Relaxed structures: Cu2HgGeTe4

In Cu2HgGeTe4, a fraction x of the Hg atoms was replaced by Mn. Every composition used one cell of 16 atoms with 2 of these sites, and the atoms and the lattice relaxed.

Cu2HgGeTe4 (Fmm2), relaxed in r2SCAN (VASP):
{"group": "Fmm2", "cell": {"a": 8.745, "b": 8.755, "c": 11.986}, "sites": [["Cu", "8b", 0.25, 0.25, 0.2502], ["Ge", "4a", 0, 0, 0.5], ["Hg", "4a", 0, 0, 0], ["Te", "8c", 0, 0.2354, 0.6381], ["Te", "8d", 0.2353, 0, 0.3617]]}

Cu2HgGeTe4 (Fmm2), relaxed in PBEsol (VASP):
{"group": "Fmm2", "cell": {"a": 8.68, "b": 8.682, "c": 11.901}, "sites": [["Cu", "8b", 0.25, 0.25, 0.25], ["Ge", "4a", 0, 0, 0.4999], ["Hg", "4a", 0, 0, 0.0002], ["Te", "8c", 0, 0.237, 0.6393], ["Te", "8d", 0.2372, 0, 0.3606]]}

Cu4MnHgGe2Te8 (Amm2), spin-polarized, relaxed in PBEsol (VASP):
{"group": "Amm2", "cell": {"a": 8.591, "b": 8.595, "c": 11.888}, "sites": [["Cu", "8f", 0.2466, 0.2475, 0.25], ["Ge", "2a", 0, 0, 0.5007], ["Ge", "2b", 0.5, 0, 0.9998], ["Hg", "2b", 0.5, 0, 0.4999], ["Mn", "2a", 0, 0, 0.9995], ["Te", "4c", 0.2374, 0, 0.6401], ["Te", "4c", 0.2496, 0, 0.1332], ["Te", "4d", 0, 0.2474, 0.3682], ["Te", "4e", 0.5, 0.2387, 0.8587]]}

Cu2MnGeTe4 (Fmm2), spin-polarized, relaxed in r2SCAN (VASP):
{"group": "Fmm2", "cell": {"a": 8.636, "b": 8.638, "c": 11.953}, "sites": [["Cu", "8b", 0.25, 0.25, 0.25], ["Ge", "4a", 0, 0, 0.5], ["Mn", "4a", 0, 0, 0], ["Te", "8c", 0, 0.2432, 0.6341], ["Te", "8d", 0.2431, 0, 0.3659]]}

Cu2MnGeTe4 (Fmm2), spin-polarized, relaxed in PBEsol (VASP):
{"group": "Fmm2", "cell": {"a": 8.49, "b": 8.491, "c": 11.874}, "sites": [["Cu", "8b", 0.25, 0.25, 0.25], ["Ge", "4a", 0, 0, 0.5], ["Mn", "4a", 0, 0, 0], ["Te", "8c", 0, 0.2473, 0.1334], ["Te", "8d", 0.2471, 0, 0.8666]]}
